Relaxed structures from a DFT study of RuO3 adsorbed on Ru(0001) precovered with 9.8 O per nm²

They can include metastable forms and reference structures, such as a clean host or a free molecule. Learned potentials proposed many of the starting structures, and made any amorphous part.

A slab (O13Ru65), relaxed in rev-vdW-DF2 with the first 32 atoms held:
78
Lattice="10.8425 0 0 -5.4212 9.3898 0 0 0 22.5" pbc="T T F"
Ru 0 1.565 6
Ru 2.711 1.565 6
Ru 5.421 1.565 6
Ru 8.132 1.565 6
Ru -1.355 3.912 6
Ru 1.355 3.912 6
Ru 4.066 3.912 6
Ru 6.777 3.912 6
Ru -2.711 6.26 6
Ru 0 6.26 6
Ru 2.711 6.26 6
Ru 5.421 6.26 6
Ru -4.066 8.607 6
Ru -1.355 8.607 6
Ru 1.355 8.607 6
Ru 4.066 8.607 6
Ru 1.355 0.783 8.138
Ru 4.066 0.783 8.138
Ru 6.777 0.783 8.138
Ru 9.487 0.783 8.138
Ru 0 3.13 8.138
Ru 2.711 3.13 8.138
Ru 5.421 3.13 8.138
Ru 8.132 3.13 8.138
Ru -1.355 5.477 8.138
Ru 1.355 5.477 8.138
Ru 4.066 5.477 8.138
Ru 6.777 5.477 8.138
Ru -2.711 7.825 8.138
Ru 0 7.825 8.138
Ru 2.711 7.825 8.138
Ru 5.421 7.825 8.138
Ru 5.416 1.584 10.25
Ru 4.079 3.905 10.247
Ru 6.758 3.907 10.25
Ru -0.002 1.561 10.277
Ru 2.707 1.565 10.277
Ru 8.131 1.566 10.276
Ru -1.353 3.913 10.257
Ru 1.348 3.914 10.254
Ru -2.714 6.265 10.254
Ru -0.001 6.261 10.303
Ru 2.706 6.266 10.254
Ru 5.42 6.263 10.277
Ru -4.071 8.611 10.278
Ru -1.361 8.608 10.254
Ru 1.356 8.605 10.257
Ru 4.068 8.611 10.277
Ru 1.423 0.825 12.428
Ru 4.033 0.777 12.396
Ru 6.809 0.777 12.394
Ru 9.421 0.821 12.429
Ru 0.004 3.093 12.396
Ru 2.695 3.106 12.397
Ru 5.417 3.132 12.448
Ru 8.153 3.105 12.394
Ru 4.078 5.503 12.397
Ru 6.766 5.509 12.396
Ru 5.418 7.745 12.429
Ru -2.74 7.842 12.396
Ru 2.745 7.84 12.396
Ru -1.355 5.476 12.527
Ru 1.359 5.476 12.526
Ru 0.001 7.826 12.526
O 5.425 1.537 13.622
O 4.046 3.924 13.633
O 6.802 3.924 13.622
O -1.348 3.776 13.672
O 1.354 3.776 13.675
O -2.821 6.33 13.675
O 0.001 6.259 13.739
O 2.828 6.329 13.675
O -1.471 8.668 13.674
O 1.477 8.669 13.672
O 1.563 0.902 14.431
O 9.277 0.904 14.432
O 5.422 7.585 14.431
Ru 10.841 0.001 14.454

A slab (O13Ru65), relaxed in rev-vdW-DF2 with the first 32 atoms held:
78
Lattice="10.8425 0 0 -5.4212 9.3898 0 0 0 22.5" pbc="T T F"
Ru 0 1.565 6
Ru 2.711 1.565 6
Ru 5.421 1.565 6
Ru 8.132 1.565 6
Ru -1.355 3.912 6
Ru 1.355 3.912 6
Ru 4.066 3.912 6
Ru 6.777 3.912 6
Ru -2.711 6.26 6
Ru 0 6.26 6
Ru 2.711 6.26 6
Ru 5.421 6.26 6
Ru -4.066 8.607 6
Ru -1.355 8.607 6
Ru 1.355 8.607 6
Ru 4.066 8.607 6
Ru 1.355 0.783 8.138
Ru 4.066 0.783 8.138
Ru 6.777 0.783 8.138
Ru 9.487 0.783 8.138
Ru 0 3.13 8.138
Ru 2.711 3.13 8.138
Ru 5.421 3.13 8.138
Ru 8.132 3.13 8.138
Ru -1.355 5.477 8.138
Ru 1.355 5.477 8.138
Ru 4.066 5.477 8.138
Ru 6.777 5.477 8.138
Ru -2.711 7.825 8.138
Ru 0 7.825 8.138
Ru 2.711 7.825 8.138
Ru 5.421 7.825 8.138
Ru 2.711 1.599 10.23
Ru 1.382 3.897 10.232
Ru 4.037 3.895 10.23
Ru -0.008 1.561 10.295
Ru 5.43 1.56 10.294
Ru 8.13 1.558 10.259
Ru -1.354 3.922 10.267
Ru 6.778 3.918 10.267
Ru -2.711 6.26 10.254
Ru -0.008 6.254 10.267
Ru 2.709 6.269 10.295
Ru 5.427 6.259 10.27
Ru -4.063 8.604 10.269
Ru -1.36 8.603 10.267
Ru 1.36 8.612 10.259
Ru 4.062 8.61 10.259
Ru 1.316 0.717 12.379
Ru 4.101 0.722 12.385
Ru 8.127 3.034 12.447
Ru -0.075 3.125 12.377
Ru 2.712 3.129 12.443
Ru 5.491 3.13 12.385
Ru 6.731 5.45 12.399
Ru -1.312 5.453 12.404
Ru 1.322 5.545 12.377
Ru 4.103 5.544 12.379
Ru -2.71 7.878 12.399
Ru 0.081 7.876 12.447
Ru 5.334 7.876 12.451
Ru 6.653 0.854 12.603
Ru 9.607 0.857 12.61
Ru 2.707 7.684 12.61
O 2.709 1.472 13.596
O 1.273 3.96 13.585
O 4.146 3.96 13.596
O 8.132 0 13.674
O -1.329 2.493 13.798
O 6.746 2.488 13.8
O 1.244 6.947 13.799
O 4.171 6.949 13.8
O -5.288 9.346 13.801
O -0.137 9.345 13.799
O -1.154 5.36 14.415
O 6.573 5.363 14.41
Ru -2.71 6.26 14.374
O -2.714 8.059 14.409

A slab (O13Ru65), relaxed in rev-vdW-DF2 with the first 32 atoms held:
78
Lattice="10.8425 0 0 -5.4212 9.3898 0 0 0 22.5" pbc="T T F"
Ru 0 1.565 6
Ru 2.711 1.565 6
Ru 5.421 1.565 6
Ru 8.132 1.565 6
Ru -1.355 3.912 6
Ru 1.355 3.912 6
Ru 4.066 3.912 6
Ru 6.777 3.912 6
Ru -2.711 6.26 6
Ru 0 6.26 6
Ru 2.711 6.26 6
Ru 5.421 6.26 6
Ru -4.066 8.607 6
Ru -1.355 8.607 6
Ru 1.355 8.607 6
Ru 4.066 8.607 6
Ru 1.355 0.783 8.138
Ru 4.066 0.783 8.138
Ru 6.777 0.783 8.138
Ru 9.487 0.783 8.138
Ru 0 3.13 8.138
Ru 2.711 3.13 8.138
Ru 5.421 3.13 8.138
Ru 8.132 3.13 8.138
Ru -1.355 5.477 8.138
Ru 1.355 5.477 8.138
Ru 4.066 5.477 8.138
Ru 6.777 5.477 8.138
Ru -2.711 7.825 8.138
Ru 0 7.825 8.138
Ru 2.711 7.825 8.138
Ru 5.421 7.825 8.138
Ru 0.006 1.562 10.263
Ru 2.7 1.562 10.266
Ru 5.421 1.561 10.267
Ru 8.125 1.566 10.264
Ru -1.362 3.928 10.255
Ru 1.349 3.918 10.282
Ru 4.061 3.912 10.27
Ru 6.783 3.919 10.265
Ru -2.7 6.252 10.253
Ru -0.018 6.255 10.254
Ru 2.716 6.264 10.26
Ru 5.416 6.258 10.264
Ru -4.068 8.616 10.262
Ru -1.355 8.605 10.281
Ru 1.356 8.61 10.258
Ru 4.067 8.611 10.312
Ru 1.405 0.809 12.405
Ru 4.09 0.756 12.361
Ru 6.74 0.822 12.404
Ru 0.038 3.13 12.404
Ru 5.423 3.13 12.35
Ru 8.078 3.125 12.413
Ru 2.698 3.165 12.361
Ru 1.366 5.45 12.4
Ru 4.083 5.425 12.4
Ru 6.753 5.437 12.413
Ru -0.02 7.848 12.402
Ru -2.689 7.854 12.405
Ru 9.495 0.785 12.532
Ru -1.358 5.481 12.455
Ru 2.722 7.829 12.516
Ru 5.428 7.828 12.529
O -1.359 3.885 13.626
O -2.733 6.267 13.638
O 0.022 6.269 13.639
O 0.134 1.635 13.677
O 8.021 1.625 13.688
O 2.719 6.125 13.655
O 5.423 6.131 13.684
O 4.07 8.609 13.748
O -3.938 8.683 13.675
O 1.247 8.677 13.656
O 4.249 0.799 14.341
O 2.809 3.28 14.34
Ru 4.454 2.576 14.669
O 5.545 3.21 15.768
